Relaxed crystal structures

Ba2MnSiO6 (P21), relaxed in r2SCAN+U:
{"group": "P2_1", "cell": {"a": 5.981, "b": 4.797, "c": 10.364, "beta": 98.83}, "sites": [["Mn", "2a", 0, 0, 0.0002], ["O", "2a", 0.0311, 0.2508, 0.1449], ["O", "2a", 0.2319, 0.748, 0.0724], ["O", "2a", 0.7986, 0.7477, 0.0652], ["Ba", "2a", 0.5407, 0.2931, 0.1595], ["Ba", "2a", 0.0695, 0.7857, 0.3192], ["Si", "2a", 0.6306, 0.7363, 0.4644], ["O", "2a", 0.608, 0.8091, 0.3119], ["O", "2a", 0.8693, 0.7877, 0.5519], ["O", "2a", 0.5711, 0.3961, 0.4707]]}

Ra2MnSiO6 (P21), relaxed in r2SCAN+U:
{"group": "P2_1", "cell": {"a": 6.126, "b": 4.834, "c": 10.594, "beta": 98.31}, "sites": [["Mn", "2a", 0, 0, 0.0001], ["O", "2a", 0.0315, 0.2504, 0.1416], ["O", "2a", 0.2266, 0.7495, 0.0691], ["O", "2a", 0.8043, 0.7493, 0.0654], ["Ra", "2a", 0.5381, 0.2634, 0.1593], ["Ra", "2a", 0.0701, 0.7577, 0.3192], ["Si", "2a", 0.6261, 0.7076, 0.4634], ["O", "2a", 0.6026, 0.777, 0.3139], ["O", "2a", 0.8598, 0.7592, 0.5469], ["O", "2a", 0.5681, 0.3702, 0.4715]]}

Ra2MnSiO6 (P-3m1), relaxed in r2SCAN+U:
{"group": "P-3m1", "cell": {"a": 5.843, "c": 4.794}, "sites": [["Mn", "1a", 0, 0, 0], ["Si", "1b", 0, 0, 0.5], ["Ra", "2d", "1/3", "2/3", 0.7479], ["O", "6i", 0.1397, 0.8603, 0.2659]]}
